Relaxed structures from a DFT study of these cases:
- bulk wurtzite Zn0.67Mg0.33O; ordered alloy with zigzag chains of the rarer cation, stress-free
- bulk fcc Ir; stress-free
- a shorted capacitor of wurtzite Zn0.67Mg0.33O (0001) between Ir(111) electrodes; 8 cation planes thick, ordered alloy with zigzag chains of the rarer cation, fcc Ir strained to fit the film, abrupt single-domain model

They can include metastable forms, forms that only their symmetry keeps from distorting, and reference structures, such as a clean host or a free molecule. Many lattices were held, and may come from another functional. Learned potentials proposed many of the starting structures, and made any amorphous part.

A periodic stack of film and electrode (20 Ir, 8 Mg, 24 O and 16 Zn atoms), relaxed in r2SCAN+rVV10 with its third lattice vector free:
68
Lattice="5.6074 0 0 -2.8037 4.8578 0 0.5356 0.8145 31.9593" pbc="T T T"
Mg -0.012 0.023 0.041
Zn 2.8 1.644 0.095
O 0.006 3.257 1.813
O 2.811 1.619 2.045
O 2.829 4.866 1.993
Zn 4.712 1.656 2.567
Zn 1.846 3.252 2.565
Mg -0.909 4.833 2.588
O 4.684 1.635 4.534
O 1.855 3.256 4.533
O -0.942 4.852 4.543
Zn 2.803 1.631 5.14
Zn 0 3.246 5.193
Mg 2.794 4.866 5.15
O 2.805 1.631 7.115
O 2.816 4.874 7.112
O 0.002 3.259 7.151
Mg -0.932 4.88 7.748
Zn 4.672 1.63 7.754
Zn 1.883 3.256 7.755
O 4.671 1.619 9.723
O 1.872 3.256 9.723
O -0.955 4.87 9.704
Zn 2.796 1.622 10.339
Zn -0.007 3.254 10.328
Mg 2.8 4.868 10.354
O 2.79 1.601 12.307
O -0.014 3.252 12.3
O 2.82 4.856 12.313
Zn 4.669 1.621 12.912
Zn 1.862 3.233 12.911
Mg -0.933 4.852 12.969
O 4.643 1.61 14.874
O 1.838 3.234 14.873
O -0.976 4.848 14.947
Zn 2.786 1.64 15.528
Zn -0.015 3.201 15.531
Mg 2.735 4.851 15.513
O 2.812 1.637 17.49
O 0.013 3.19 17.496
O 2.75 4.845 17.473
Mg -0.954 4.841 17.97
Zn 4.667 1.6 18.287
Zn 1.873 3.229 18.288
Ir 0.518 2.436 20.591
Ir 3.33 2.456 20.591
Ir 1.919 4.866 20.595
Ir -0.876 4.872 20.668
Ir 4.713 1.625 22.742
Ir 1.908 1.653 22.75
Ir 3.316 4.048 22.762
Ir 0.532 4.054 22.768
Ir 0.513 0.824 24.93
Ir 3.321 0.825 24.933
Ir 1.927 3.248 24.944
Ir -0.88 3.25 24.933
Ir 0.588 2.424 27.123
Ir 3.331 2.445 27.145
Ir -0.929 4.839 27.117
Ir 1.925 4.943 27.123
Ir 0.524 4.071 29.14
Ir 1.994 1.517 29.283
Ir 4.805 1.75 29.281
Ir 3.195 4.067 29.282
O 2.346 0.943 31.37
O 5.135 2.354 31.358
O 2.523 4.065 31.359
Zn 0.535 4.071 31.772
